Relaxed structures: Ia-3 Sc2O3(110) on Fm-3m HfO2(110)

1 cell of Sc2O3(110) on 4 of HfO2(110), with [1-11] along [1-1-1]; the film is strained by +2.4% and +2.4% in the plane and −1.6% along its normal. The learned potential PET-MAD placed the film on the substrate, for up to three pairs of terminations. DFT then relaxed up to 6 Å on each side of the interface, with the rest of the substrate held and the rest of the film rigid, and the same atoms of each slab alone.

The strained slab of Ia-3 Sc2O3(110) alone (72 O and 48 Sc atoms), relaxed in r2SCAN+rVV10:
120
Lattice="7.1247 5.0379 0 -7.1247 5.0379 0 0 0 33.6" pbc="T T F"
O 3.715 3.686 7.217
O -0.088 8.769 7.295
O 0.154 3.02 7.473
O 3.411 6.678 7.497
Sc 1.408 7.4 7.487
Sc -1.814 7.531 7.638
Sc -1.764 2.427 7.657
Sc 2.138 2.502 7.803
O -0.052 6.133 7.79
O -3.364 6.164 7.825
Sc 3.782 5.009 8.787
O -2.029 3.847 8.987
O -1.487 1.099 9.084
Sc 0.012 4.542 9.072
O 1.844 8.463 9.087
Sc 0.025 9.643 9.168
O 1.475 1.088 9.309
O 2.045 3.87 9.316
Sc -3.824 5.009 9.402
O -1.839 8.505 9.386
O 0.122 6.121 10.564
O 3.387 6.081 10.627
Sc -2.072 2.45 10.694
O -3.395 6.516 10.834
Sc 1.767 2.422 10.906
O -0.161 3.383 10.944
Sc 1.785 7.453 10.928
Sc -1.5 7.442 11.139
O -3.635 3.752 11.205
O 0.18 8.839 11.155
O -1.714 1.427 12.421
Sc 0.266 4.937 12.351
O -5.599 6.024 12.421
O 2.102 3.745 12.513
Sc -3.56 5.309 12.588
Sc 3.563 5.279 12.589
O 5.026 3.74 12.664
Sc 6.862 4.936 12.825
O -1.522 6.025 12.756
O 1.724 6.463 12.755
O -3.454 3.742 13.987
Sc 1.515 2.4 14.061
O -0.167 3.803 14.051
O 0.161 8.417 14.226
Sc -1.78 2.415 14.3
Sc -1.777 7.453 14.301
O -3.72 6.49 14.376
O 3.732 6.066 14.548
Sc 2.052 7.47 14.54
O -0.106 1.088 14.613
O 1.841 3.406 15.845
O 5.088 3.846 15.844
Sc -3.295 4.932 15.773
O -1.458 6.13 15.937
Sc 0.003 4.589 16.012
Sc 0.002 9.6 16.012
O 1.466 6.124 16.088
O -1.842 3.405 16.179
O -5.084 3.846 16.179
Sc 3.299 4.935 16.25
O 0.111 1.092 17.411
O -3.729 6.061 17.476
Sc -2.046 7.47 17.483
O 3.727 6.492 17.648
Sc 1.785 2.416 17.723
Sc 1.784 7.456 17.724
O -0.163 8.418 17.8
Sc -1.509 2.4 17.964
O 3.456 3.74 18.035
O 0.173 3.809 17.971
Sc -6.859 4.937 19.197
O 1.525 6.024 19.267
O -1.714 6.465 19.268
O -5.023 3.745 19.36
Sc -3.562 5.279 19.436
Sc 3.565 5.309 19.435
O -2.099 3.74 19.51
O 1.724 1.425 19.602
O 5.603 6.025 19.603
Sc -0.262 4.937 19.672
O 3.671 3.742 20.834
Sc 1.515 7.438 20.908
O -0.167 8.841 20.898
Sc -1.777 2.415 21.148
O 0.161 3.379 21.073
Sc -1.78 7.453 21.146
O 3.404 6.49 21.223
Sc 2.052 2.432 21.387
O -3.393 6.066 21.395
O -0.106 6.126 21.46
Sc 3.83 4.917 22.592
O -2.056 3.86 22.671
O 1.877 8.476 22.665
O -1.438 1.096 22.772
Sc 0.022 4.557 22.828
Sc 0.005 9.641 22.801
O 1.454 1.092 22.91
O 2.036 3.846 22.997
Sc -3.857 4.946 23.03
O -1.842 8.435 23.024
O 3.389 6.139 24.212
O 0.163 6.173 24.234
Sc -2.024 2.479 24.313
O -3.434 6.539 24.472
O -0.172 3.412 24.613
Sc 1.799 7.497 24.601
Sc 1.717 2.461 24.663
O 0.182 8.883 24.754
O -3.651 3.789 24.928
Sc -1.533 7.475 24.886
Sc 0.345 5.089 25.92
O -1.733 1.436 26.037
O 2.095 3.894 25.991
Sc 3.523 5.293 26.042
Sc -3.547 5.395 26.071
O 5.099 3.86 26.23
Sc 6.76 5.102 26.206
O -5.566 5.934 26.169
O -1.575 5.8 26.328
O 1.814 6.489 26.371

The interface (44 Hf, 160 O and 48 Sc atoms), relaxed in r2SCAN+rVV10:
252
Lattice="7.1247 5.0379 0 -7.1247 5.0379 0 0 0 51.84" pbc="T T F"
O -5.343 3.824 6.575
O -1.781 3.824 6.575
O 1.782 3.824 6.575
O 5.344 3.824 6.575
O -5.343 6.25 6.578
O -1.781 6.25 6.578
O 1.782 6.25 6.578
O 5.344 6.25 6.578
Hf -3.561 5.034 6.832
Hf 0.001 5.034 6.832
Hf 3.563 5.034 6.832
Hf 0.001 10.072 6.832
Hf -1.779 2.517 8.23
Hf 1.783 2.517 8.23
Hf -1.779 7.555 8.23
Hf 1.783 7.555 8.23
O 0.001 1.262 8.402
O -3.56 3.763 8.401
O 0.002 3.763 8.401
O 3.564 3.763 8.401
O -3.561 6.3 8.402
O 0.001 6.3 8.402
O 3.563 6.3 8.402
O 0.002 8.801 8.401
O -1.78 1.263 10.182
O 1.782 1.262 10.182
O -5.343 3.783 10.182
O -1.781 3.783 10.182
O 1.782 3.783 10.182
O 5.344 3.783 10.182
O -1.78 6.3 10.182
O 1.782 6.3 10.182
Hf -0.001 0 10.254
Hf -3.563 5.038 10.254
Hf -0.001 5.038 10.254
Hf 3.561 5.038 10.254
O 0 1.26 11.967
Hf -1.781 2.519 11.967
Hf 1.781 2.519 11.967
O -3.562 3.779 11.967
O 0 3.779 11.967
O 3.562 3.779 11.967
O -3.562 6.297 11.967
O 0 6.297 11.967
O 3.562 6.297 11.967
Hf -1.781 7.557 11.967
Hf 1.781 7.557 11.967
O 0 8.816 11.967
Hf 0 0 13.749
O -1.781 1.259 13.749
O 1.781 1.259 13.749
O -5.344 3.778 13.749
O -1.781 3.779 13.749
O 1.781 3.779 13.749
O 5.344 3.778 13.749
Hf -3.562 5.038 13.749
Hf 0 5.038 13.749
Hf 3.562 5.038 13.749
O -1.781 6.297 13.749
O 1.781 6.297 13.749
O 0 1.26 15.53
Hf -1.781 2.519 15.53
Hf 1.781 2.519 15.53
O -3.562 3.779 15.53
O 0 3.779 15.53
O 3.562 3.779 15.53
O -3.562 6.297 15.53
O 0 6.297 15.53
O 3.562 6.297 15.53
Hf -1.781 7.557 15.53
Hf 1.781 7.557 15.53
O 0 8.816 15.53
Hf 0 0 17.311
O -1.781 1.259 17.311
O 1.781 1.259 17.311
O -5.344 3.778 17.311
O -1.781 3.779 17.311
O 1.781 3.779 17.311
O 5.344 3.778 17.311
Hf -3.562 5.038 17.311
Hf 0 5.038 17.311
Hf 3.562 5.038 17.311
O -1.781 6.297 17.311
O 1.781 6.297 17.311
O 0 1.26 19.092
Hf -1.781 2.519 19.092
Hf 1.781 2.519 19.092
O -3.562 3.779 19.092
O 0 3.779 19.092
O 3.562 3.779 19.092
O -3.562 6.297 19.092
O 0 6.297 19.092
O 3.562 6.297 19.092
Hf -1.781 7.557 19.092
Hf 1.781 7.557 19.092
O 0 8.816 19.092
O 1.8 3.655 20.837
Hf 3.555 5.004 20.843
O -1.78 6.153 20.815
O 5.331 6.155 20.812
O 1.767 8.701 20.847
Hf -0.011 10.057 20.834
Hf -3.556 5.039 20.9
Hf 0.013 5.04 20.916
O 1.778 6.189 20.916
O -1.799 8.675 20.919
O -1.764 3.666 20.965
O -5.33 6.187 20.956
O -0.071 1.419 22.618
O -0.072 6.433 22.637
O 3.575 6.405 22.63
O 0.002 8.943 22.628
Hf -1.838 2.512 22.674
Hf 1.831 2.517 22.696
O -3.727 3.895 22.737
O 3.52 3.883 22.679
O -3.442 6.401 22.679
Hf 1.713 7.563 22.678
O 0.262 3.95 22.766
Hf -1.762 7.565 22.756
O -5.344 6.143 24.23
Hf 0.003 0.098 24.289
O -1.736 3.663 24.315
O 1.786 6.179 24.314
Hf 3.529 5.086 24.358
O 5.301 6.191 24.405
Hf -3.529 5.038 24.497
O -1.718 6.089 24.544
Hf 0.036 4.923 24.603
O -1.784 8.685 24.615
O 1.543 8.709 24.628
O 1.97 3.683 24.771
Sc -1.787 2.295 26.146
Sc 1.966 7.461 26.122
O 0.035 0.966 26.169
O -3.381 3.766 26.242
O -3.715 6.483 26.163
O -0.232 3.705 26.349
O 3.519 6.013 26.317
Sc -1.77 7.237 26.266
Sc 1.571 2.447 26.389
O 0.192 6.382 26.355
O -1.673 8.799 27.609
O 1.534 8.673 27.745
Sc -3.836 5.085 27.771
O 1.977 4.087 27.86
Sc -0.034 0.051 28.012
Sc 0.026 5.025 27.958
O -1.918 6.019 28.056
O -1.647 1.451 28.174
Sc 3.831 5.046 28.168
O 1.675 1.341 28.257
Sc -1.52 7.57 29.427
O -0.25 3.622 29.488
O -3.505 4.053 29.503
Sc 1.792 2.923 29.638
O 0.337 6.373 29.581
O 3.227 6.378 29.717
Sc 1.766 7.906 29.678
O 3.836 3.637 29.81
Sc -2.053 2.537 29.884
O -0.098 9.09 29.851
O 1.889 1.347 31.042
Sc -0.267 5.043 31.116
O -1.949 6.446 31.106
O 5.503 6.022 31.282
O 1.622 4.096 31.432
Sc -3.562 5.058 31.355
Sc 3.566 5.058 31.357
O -5.175 3.672 31.603
Sc -6.854 5.076 31.595
O -1.888 3.732 31.668
Sc 2.048 2.537 32.829
O 0.059 6.05 32.901
O 3.306 6.49 32.899
O 3.885 3.735 32.992
Sc -1.78 2.167 33.067
Sc -1.779 7.232 33.068
O -0.316 8.768 33.143
O 0.259 1.452 33.234
O -3.624 6.048 33.234
Sc 1.517 7.578 33.305
O -1.671 3.736 34.467
O 1.613 3.667 34.531
Sc 3.296 5.076 34.539
O -5.179 4.097 34.704
Sc 0.002 0.024 34.78
Sc 0.003 5.059 34.778
O 5.18 6.024 34.855
Sc -3.291 5.043 35.019
O -1.609 6.453 35.026
O 1.674 6.384 35.091
Sc -1.516 2.543 36.253
O 3.628 4.07 36.323
O -0.257 8.668 36.323
O 0.32 1.35 36.415
Sc 1.781 2.885 36.491
Sc 1.783 7.953 36.49
O -3.881 6.383 36.566
O -3.304 3.63 36.658
O -0.058 4.068 36.657
Sc -2.044 7.58 36.727
O 1.889 6.385 37.889
O -1.949 1.408 37.953
Sc 6.857 5.043 37.963
O -1.621 6.022 38.129
Sc -3.559 5.058 38.203
Sc 3.563 5.058 38.202
O -5.502 4.096 38.278
O 1.95 3.672 38.45
Sc 0.27 5.076 38.442
O 5.237 3.732 38.515
O 0.059 1.012 39.748
O -3.819 6.49 39.746
Sc 2.048 7.575 39.675
O -3.24 3.735 39.839
Sc -1.779 2.194 39.914
Sc -1.78 7.205 39.914
O -0.316 3.73 39.99
O 3.501 6.048 40.081
O 0.259 6.489 40.081
Sc 1.517 2.54 40.152
O 1.605 8.713 41.346
O -1.709 8.76 41.295
Sc -3.842 5.074 41.359
Sc -0.002 0.021 41.571
O 1.948 4.091 41.555
Sc 0.019 5.055 41.592
O -1.947 6.001 41.668
Sc 3.857 5.019 41.8
O -1.603 1.391 41.876
O 1.663 1.353 41.939
O -3.494 4.003 43.106
Sc -1.52 7.499 43.1
O -0.257 3.603 43.182
O 0.311 6.386 43.189
Sc 1.762 7.904 43.328
Sc 1.768 2.928 43.433
O 3.274 6.372 43.42
O -0.068 9.086 43.412
O 3.813 3.622 43.512
Sc -1.992 2.463 43.715
O 1.844 1.345 44.724
Sc -0.351 4.971 44.699
O -1.969 6.356 44.689
Sc -3.524 4.986 44.846
Sc 3.55 5.04 44.844
O 1.631 4.442 45.034
Sc -6.747 5.114 45.007
O 5.5 5.835 45.015
O -5.252 3.74 45.192
O -1.924 3.792 45.276

The strained slab of Ia-3 Sc2O3(110) alone (72 O and 48 Sc atoms), relaxed in r2SCAN+rVV10:
120
Lattice="7.1247 5.0379 0 -7.1247 5.0379 0 0 0 33.6" pbc="T T F"
O -0.033 0.988 7.224
O -3.769 6.727 7.275
O -3.319 3.621 7.366
O 0.227 6.588 7.439
Sc 2.152 7.422 7.392
Sc -1.739 2.177 7.546
Sc -1.794 7.124 7.533
O -0.316 3.58 7.618
O 3.519 6.048 7.562
Sc 1.438 2.397 7.683
Sc -3.81 5.045 8.716
O -1.687 8.73 8.671
O 1.605 8.679 8.845
Sc 0.067 5.022 8.935
O 1.953 4.069 8.986
Sc -0.017 10.063 9.002
O -1.911 5.981 9.13
Sc 3.81 4.996 9.286
O -1.604 1.343 9.386
O 1.616 1.308 9.366
O -0.253 3.633 10.6
O -3.496 4.084 10.575
Sc -1.485 7.569 10.565
O 0.331 6.386 10.686
Sc 1.76 2.921 10.769
O 3.22 6.378 10.824
Sc 1.78 7.912 10.791
O 3.838 3.617 10.927
O -0.094 9.083 10.933
Sc -2.046 2.561 11.004
O 1.889 1.35 12.139
Sc -0.268 5.046 12.213
O -1.949 6.449 12.203
O 5.503 6.025 12.379
O 1.622 4.098 12.528
Sc -3.562 5.061 12.452
Sc 3.565 5.061 12.453
O -5.175 3.674 12.7
Sc -6.855 5.078 12.692
O -1.888 3.735 12.765
Sc 2.048 2.54 13.926
O 0.059 6.053 13.998
O 3.306 6.492 13.996
O 3.884 3.738 14.089
Sc -1.781 2.17 14.164
Sc -1.779 7.235 14.164
O -0.316 8.77 14.24
O 0.259 1.454 14.331
O -3.624 6.051 14.331
Sc 1.516 7.581 14.402
O -1.671 3.738 15.563
O 1.613 3.67 15.628
Sc 3.296 5.079 15.636
O -5.18 4.1 15.801
Sc 0.002 0.026 15.877
Sc 0.003 5.062 15.875
O 5.18 6.026 15.952
Sc -3.291 5.046 16.116
O -1.609 6.455 16.123
O 1.674 6.387 16.188
Sc -1.516 2.546 17.35
O 3.628 4.073 17.42
O -0.257 8.67 17.42
O 0.319 1.353 17.512
Sc 1.781 2.887 17.588
Sc 1.783 7.955 17.587
O -3.881 6.386 17.662
O -3.304 3.633 17.755
O -0.058 4.071 17.754
Sc -2.045 7.583 17.824
O -1.949 1.411 19.05
O 1.889 6.388 18.986
Sc 6.857 5.046 19.06
O -1.622 6.025 19.225
Sc -3.559 5.061 19.3
Sc 3.563 5.061 19.299
O -5.503 4.098 19.375
O 1.95 3.674 19.547
Sc 0.27 5.078 19.539
O 5.237 3.735 19.612
O 0.059 1.015 20.844
O -3.819 6.492 20.843
Sc 2.048 7.578 20.772
O -3.24 3.738 20.936
Sc -1.779 2.197 21.011
Sc -1.781 7.208 21.011
O -0.316 3.732 21.087
Sc 1.516 2.543 21.248
O 3.501 6.051 21.178
O 0.259 6.492 21.178
O 1.605 8.716 22.442
O -1.709 8.763 22.392
Sc -3.842 5.076 22.456
Sc -0.002 0.024 22.668
O 1.948 4.093 22.652
Sc 0.019 5.057 22.689
O -1.947 6.004 22.765
Sc 3.857 5.021 22.897
O -1.603 1.394 22.972
O 1.662 1.356 23.036
O -3.494 4.005 24.203
Sc -1.52 7.502 24.197
O -0.257 3.606 24.279
O 0.31 6.388 24.286
Sc 1.762 7.907 24.425
Sc 1.768 2.931 24.529
O 3.274 6.375 24.517
O -0.069 9.089 24.509
O 3.812 3.625 24.609
Sc -1.993 2.465 24.812
O 1.844 1.348 25.821
Sc -0.351 4.974 25.795
O -1.969 6.359 25.786
Sc -3.524 4.988 25.943
Sc 3.549 5.042 25.941
O 1.631 4.445 26.131
Sc -6.748 5.116 26.104
O 5.499 5.838 26.112
O -5.252 3.743 26.288
O -1.925 3.794 26.373
